Relaxed surfaces of Y12Co6Si (Im-3)

Miller indices refer to the conventional cell with roughly a = 9.6 Å. A slab's termination, or an adsorbate's site, needn't be the most stable one. Unless it was free, the lattice is the bulk crystal's, which may come from another functional.

A (100) slab (18 Co, 3 Si and 36 Y atoms, net moment 5 μB), relaxed in r2SCAN:
57
Lattice="9.6485 0 0 0 9.6485 0 0 0 28.8181" pbc="T T F"
Y 0 1.766 7.778
Y 0 7.882 7.778
Y 1.987 4.824 7.924
Y 7.661 4.824 7.924
Co 4.824 0 8.229
Co 0 3.698 9.425
Co 0 5.951 9.425
Y 3.034 1.926 9.549
Y 6.615 1.926 9.549
Y 3.034 7.722 9.549
Y 6.615 7.722 9.549
Co 1.09 0 9.702
Co 8.559 0 9.702
Si 4.824 4.824 9.773
Co 4.824 0 10.482
Y 1.922 4.824 11.43
Y 7.727 4.824 11.43
Y 0 1.866 11.523
Y 0 7.782 11.523
Y 2.934 0 12.521
Y 6.715 0 12.521
Y 4.824 2.986 12.473
Y 4.824 6.663 12.473
Co 0 4.824 13.332
Si 0 0 14.409
Co 4.824 1.081 14.409
Y 1.856 2.881 14.409
Y 7.792 2.881 14.409
Co 3.742 4.824 14.409
Co 5.907 4.824 14.409
Y 1.856 6.767 14.409
Y 7.792 6.767 14.409
Co 4.824 8.568 14.409
Co 0 4.824 15.487
Y 2.934 0 16.297
Y 6.715 0 16.297
Y 4.824 2.986 16.345
Y 4.824 6.663 16.345
Y 0 1.866 17.295
Y 0 7.782 17.295
Y 1.922 4.824 17.388
Y 7.727 4.824 17.388
Co 4.824 0 18.336
Si 4.824 4.824 19.045
Co 1.09 0 19.116
Co 8.559 0 19.116
Y 3.034 1.926 19.269
Y 6.615 1.926 19.269
Y 3.034 7.722 19.269
Y 6.615 7.722 19.269
Co 0 3.698 19.393
Co 0 5.951 19.393
Co 4.824 0 20.589
Y 1.987 4.824 20.894
Y 7.661 4.824 20.894
Y 0 1.766 21.041
Y 0 7.882 21.041

A (110) slab (24 Co, 4 Si and 48 Y atoms, net moment 9.2 μB), relaxed in r2SCAN:
76
Lattice="8.3558 0 0 -2.7853 15.7559 0 0 0 28.945" pbc="T T F"
Si 0.074 0.065 8.295
Y 2.486 1.74 8.294
Y 5.325 9.652 8.348
Co -1.112 11.082 8.898
Y 7.59 2.978 9.004
Y 5.507 5.942 8.991
Y 1.932 11.059 9.028
Y -0.195 14.027 8.952
Co 4.382 3.132 9.145
Y 5.63 0.216 9.516
Y 4.887 13.167 9.536
Y 2.144 5.077 9.619
Y -0.045 8.152 9.656
Co 1.999 13.225 10.348
Co -0.74 5.327 10.369
Co 4.847 10.793 10.847
Co 6.16 9.046 10.934
Co 3.537 1.149 10.956
Co 2.268 2.87 11.008
Y 3.353 8.274 10.98
Y 0.636 0.452 11.07
Y -0.629 11.44 11.303
Y 5.113 3.552 11.408
Co 0.654 6.35 11.699
Co 3.336 14.181 11.768
Y 6.214 6.67 12.407
Y 2.698 11.477 12.448
Y 0.593 14.517 12.421
Y 0.015 3.625 12.467
Y 6.189 0.766 13.131
Y 2.82 5.573 13.136
Y 5.549 13.454 13.133
Y 0.604 8.657 13.154
Co 0.641 0.452 13.746
Y 2.851 1.995 13.721
Co 3.386 8.309 13.681
Y 5.575 9.864 13.666
Si -0.05 11.798 14.432
Si 5.62 3.958 14.514
Y 2.72 13.761 15.224
Co 4.929 15.304 15.199
Y -0.005 5.892 15.279
Co 2.184 7.447 15.264
Y 0.022 2.301 15.812
Y 4.966 7.099 15.791
Y 2.751 10.183 15.809
Y -0.618 14.99 15.814
Y 4.977 1.239 16.524
Y 2.873 4.279 16.497
Y -0.644 9.086 16.538
Y 5.556 12.131 16.478
Co 2.235 1.575 17.177
Co 4.916 9.405 17.246
Y 0.457 12.204 17.537
Y 6.2 4.316 17.642
Co 3.303 12.885 17.937
Y 4.935 15.304 17.875
Co -0.59 6.71 18.011
Y 2.217 7.482 17.965
Co 2.033 14.607 17.989
Co 0.724 4.963 18.098
Co 3.571 2.531 18.597
Co 6.31 10.429 18.576
Y 5.616 7.604 19.289
Y 3.426 10.679 19.326
Y 0.684 2.589 19.409
Y -0.06 15.54 19.429
Co 1.189 12.624 19.8
Y 3.639 4.697 19.917
Y -2.02 12.778 19.941
Y 5.765 1.729 19.993
Co 6.683 4.674 20.047
Y 0.063 9.814 19.954
Y 0.245 6.104 20.597
Y 3.085 14.016 20.651
Si 5.497 15.69 20.65

A (111) slab (24 Co, 4 Si and 48 Y atoms, net moment 12.3 μB), relaxed in r2SCAN:
76
Lattice="13.645 0 0 6.8225 11.8169 0 0 0 24.8991" pbc="T T F"
Y 10.441 0.404 7.897
Co 7.824 0.771 7.932
Y 1.952 2.573 7.897
Co 3.578 4.655 7.932
Co 9.065 6.391 7.932
Y 8.075 8.84 7.897
Y 14.733 6.014 8.012
Y 11.487 7.868 8.012
Y 14.715 9.752 8.012
Y 5.494 2.337 8.296
Y 8.874 3.589 8.296
Y 6.1 5.891 8.296
Si 0 0 8.659
Y 12.381 3.208 8.859
Y 18.321 9.118 8.859
Y 10.233 11.308 8.859
Co 10.696 5.358 9.186
Co 17.302 6.584 9.186
Co 12.937 11.692 9.186
Co 14.588 4.303 10.082
Co 10.077 8.849 10.082
Co 16.27 10.482 10.082
Y 8.135 0.997 10.575
Y 3.619 4.274 10.575
Y 8.714 6.546 10.575
Y 12.38 6.267 10.972
Y 15.673 7.588 10.972
Y 12.882 9.779 10.972
Y 11.616 0.368 11.054
Y 1.334 1.573 11.054
Si 6.823 3.939 11.068
Y 7.518 9.875 11.054
Co 13.029 3.603 11.534
Co 17.655 9.482 11.534
Co 10.251 10.549 11.534
Y 4.79 1.155 11.659
Y 10.25 3.57 11.659
Y 5.428 7.091 11.659
Y 15.039 4.726 13.24
Y 10.218 8.247 13.24
Y 15.678 10.662 13.24
Co 10.217 1.268 13.365
Co 2.812 2.335 13.365
Co 7.439 8.214 13.365
Y 12.949 1.942 13.845
Si 13.645 7.878 13.831
Y 19.134 10.244 13.845
Y 8.852 11.449 13.845
Y 7.585 2.038 13.927
Y 4.795 4.229 13.927
Y 8.087 5.55 13.927
Y 11.753 5.271 14.324
Y 16.849 7.543 14.324
Y 12.333 10.82 14.324
Co 4.198 1.335 14.817
Co 10.39 2.968 14.817
Co 5.88 7.514 14.817
Co 7.531 0.125 15.713
Co 3.165 5.233 15.713
Co 9.772 6.459 15.713
Y 10.235 0.509 16.04
Y 2.146 2.699 16.04
Y 8.087 8.609 16.04
Si 0 0 16.24
Y 14.368 5.926 16.603
Y 11.594 8.228 16.603
Y 14.974 9.48 16.603
Y 5.752 2.065 16.887
Y 8.981 3.949 16.887
Y 5.734 5.803 16.887
Y 12.393 2.977 17.002
Co 11.402 5.426 16.967
Co 16.89 7.162 16.967
Y 18.516 9.244 17.002
Co 12.643 11.046 16.967
Y 10.027 11.413 17.002

A (211) slab (18 Co, 3 Si and 36 Y atoms, net moment 5.9 μB), relaxed in r2SCAN with the first 21 atoms held:
57
Lattice="8.3558 0 0 0 13.645 0 0 0 27.8544" pbc="T T F"
Y 2.83 12.916 11.926
Y 2.741 7.552 11.989
Y 5.615 5.509 12.326
Co 2.164 2.65 12.397
Y 4.975 2.043 12.685
Co 3.407 10.234 12.837
Y 6.166 12.331 13.106
Y 0.596 10.179 13.506
Co 0.622 12.884 13.488
Y 5.615 8.866 13.59
Si 0 6.823 13.927
Y 7.76 3.466 14.348
Y 2.741 4.779 14.265
Co 7.734 0.761 14.367
Y 2.19 1.314 14.749
Co 4.949 3.411 15.018
Y 3.381 11.602 15.17
Y 2.741 8.136 15.528
Co 6.192 10.995 15.457
Y 5.526 0.729 15.928
Y 5.615 6.093 15.865
Y 5.584 8.022 7.832
Y 8.353 5.916 8.246
Co 7.733 9.571 8.472
Y 2.154 8.828 8.825
Y 3.385 5.434 9.13
Co 0.968 3.499 9.278
Y 6.292 3.374 9.602
Y 3.019 1.862 9.715
Co 6.11 6.159 9.724
Co 4.621 7.855 10.153
Y 8.344 11.708 10.246
Y 4.924 10.613 10.282
Si 5.588 0.099 10.461
Y 7.683 8.253 10.733
Co 2.11 10.157 11.089
Co 3.383 4.136 11.426
Y 0.577 4.884 11.397
Y 8.259 1.329 11.572
Y 0.097 12.316 16.282
Co 4.973 9.509 16.429
Y 7.779 8.761 16.458
Co 6.246 3.488 16.766
Y 0.673 5.392 17.122
Si 2.768 13.546 17.393
Y 0.012 1.937 17.608
Y 3.432 3.032 17.573
Co 3.735 5.79 17.701
Co 2.246 7.486 18.131
Y 5.337 11.783 18.139
Y 2.064 10.271 18.252
Co 7.387 10.146 18.577
Y 4.97 8.211 18.724
Y 6.202 4.817 19.03
Co 0.623 4.074 19.383
Y 0.003 7.729 19.608
Y 2.772 5.623 20.022

A (321) slab (24 Co, 4 Si and 48 Y atoms, net moment 7.3 μB), relaxed in r2SCAN with the first 38 atoms held:
76
Lattice="8.3558 0 0 -2.7853 20.8431 0 0 0 24.6628" pbc="T T F"
Y 5.615 12.317 10.229
Y 2.741 14.387 10.284
Co -0.622 20.763 10.328
Co 6.192 9.511 10.616
Y 3.381 17.858 10.587
Y 4.975 0.39 10.808
Y 2.19 2.579 10.821
Co -2.164 17.207 10.754
Y 5.526 3.885 10.987
Si 2.785 5.955 11.042
Y 0.044 8.025 11.097
Y 3.381 9.331 11.263
Y 0.596 11.52 11.277
Co 4.949 15.546 11.33
Co 7.734 2.399 11.468
Y -0.596 14.896 11.497
Co 3.407 11.99 11.756
Y 0.044 18.367 11.801
Y 5.526 20.437 11.855
Y 0.044 4.873 12.807
Y 5.526 6.943 12.862
Co 2.164 13.319 12.907
Co 0.622 2.067 13.195
Y 6.166 10.414 13.165
Co 0.622 9.763 13.333
Y 4.975 13.79 13.386
Y 2.19 15.978 13.4
Y 5.526 17.284 13.566
Si 2.785 19.354 13.621
Y 2.83 0.581 13.676
Y 6.166 1.887 13.842
Y 3.381 4.076 13.855
Co -0.622 8.102 13.908
Co -0.622 15.798 14.047
Y 2.19 7.452 14.076
Co 6.192 4.546 14.335
Y 2.83 10.923 14.379
Y -0.044 12.993 14.434
Y 2.825 19.584 7.709
Y 2.747 0.891 7.835
Y 3.368 4.497 8.144
Y 2.22 8.034 8.206
Y -0.841 10.268 8.248
Co 3.664 17.025 8.196
Co 5.929 4.158 8.321
Co -0.334 7.623 8.448
Y 2.723 11.573 8.469
Y 5.741 15.265 8.612
Y 0.766 16.701 8.591
Y -2.168 18.881 8.69
Y 7.627 1.599 8.918
Co 4.76 2.302 8.879
Si -0.015 13.337 8.923
Co 4.684 9.774 8.973
Y 5.502 7.037 9.204
Co 0.68 19.376 9.201
Y 0.115 5.097 9.252
Y 5.455 20.212 15.411
Co 4.89 5.934 15.462
Y 0.069 18.273 15.459
Y 0.729 2.868 15.745
Si 5.585 11.973 15.739
Co 0.887 15.536 15.689
Co 3.596 2.164 15.784
Y -0.617 6.429 15.972
Y 4.805 8.609 16.072
Y -0.171 10.044 16.051
Y 2.847 13.737 16.194
Co 5.904 17.687 16.215
Co 2.426 0.308 16.342
Y -1.945 15.042 16.415
Co 1.906 8.285 16.466
Y 3.351 17.275 16.456
Y 2.202 20.812 16.518
Y 5.609 3.576 16.828
Y 2.746 5.725 16.954
